Relaxed structures: P63/mmc Co(0001) on Im-3m Cr(100)

5 cells of Co(0001) on 3 of Cr(100), with [1-100] along [011]; the film is strained by +1.5% and −2.3% in the plane and +0.4% along its normal. The learned potential PET-MAD placed the film on the substrate, for up to three pairs of terminations. DFT then relaxed up to 6 Å on each side of the interface, with the rest of the substrate held and the rest of the film rigid, and the same atoms of each slab alone.

The interface (Co30Cr24), relaxed in r2SCAN+rVV10:
54
Lattice="2.9508 2.9508 0 -5.9016 2.9508 0 0 0 35.84" pbc="T T F"
Cr -1.475 1.475 6.764
Cr 1.475 1.475 6.764
Cr -1.475 4.426 6.764
Cr 0 0 8.239
Cr -2.951 2.951 8.239
Cr 0 2.951 8.239
Cr -1.475 1.475 9.715
Cr 1.475 1.475 9.715
Cr -1.475 4.426 9.715
Cr 0 0 11.19
Cr -2.951 2.951 11.19
Cr 0 2.951 11.19
Cr -1.452 1.496 12.664
Cr -4.404 4.445 12.666
Cr -1.454 4.446 12.666
Cr -5.856 2.991 14.133
Cr -2.906 2.991 14.133
Cr 0.047 2.993 14.128
Cr -1.395 1.548 15.621
Cr -4.356 4.49 15.633
Cr -1.405 4.487 15.633
Cr 0.053 0.084 17.025
Cr -2.86 2.993 17.024
Cr 0.095 3.032 17.019
Co -0.914 1.985 19.038
Co 1.543 2.599 19.116
Co -0.291 4.445 19.133
Co -4.889 3.292 19.239
Co -2.55 3.911 19.239
Co -1.825 1.069 21.118
Co 0.503 1.688 21.113
Co -1.212 3.399 21.117
Co -3.583 2.824 21.157
Co -3.027 5.219 21.151
Co -3.087 1.568 23.17
Co -0.732 2.159 23.184
Co 1.627 2.754 23.174
Co -4.86 3.349 23.165
Co -2.493 3.935 23.165
Co -1.757 1.138 25.144
Co 0.603 1.728 25.144
Co -3.528 2.909 25.144
Co -1.167 3.499 25.144
Co -2.938 5.269 25.144
Co -0.774 2.122 27.154
Co 1.587 2.712 27.154
Co -4.905 3.302 27.154
Co -2.544 3.892 27.154
Co -0.184 4.482 27.154
Co -1.757 1.138 29.164
Co 0.603 1.728 29.164
Co -3.528 2.909 29.164
Co -1.167 3.499 29.164
Co -2.938 5.269 29.164

The strained slab of P63/mmc Co(0001) alone (Co30), relaxed in r2SCAN+rVV10:
30
Lattice="2.9508 2.9508 0 -5.9016 2.9508 0 0 0 24" pbc="T T F"
Co -3.049 1.617 7.043
Co -0.688 2.207 7.043
Co 1.672 2.797 7.043
Co -4.819 3.387 7.043
Co -2.459 3.977 7.043
Co -1.698 1.2 8.971
Co 0.663 1.79 8.971
Co -3.468 2.97 8.971
Co -1.108 3.56 8.971
Co -2.878 5.331 8.971
Co -3.031 1.634 11.034
Co -0.67 2.224 11.034
Co 1.69 2.814 11.034
Co -4.801 3.404 11.034
Co -2.441 3.994 11.034
Co -1.681 1.216 13.005
Co 0.68 1.806 13.005
Co -3.451 2.986 13.005
Co -1.091 3.576 13.005
Co -2.861 5.347 13.005
Co -3.058 1.609 15.015
Co -0.697 2.199 15.015
Co 1.663 2.789 15.015
Co -4.828 3.379 15.015
Co -2.468 3.97 15.015
Co -1.681 1.216 17.025
Co 0.68 1.806 17.025
Co -3.451 2.986 17.025
Co -1.091 3.576 17.025
Co -2.861 5.347 17.025
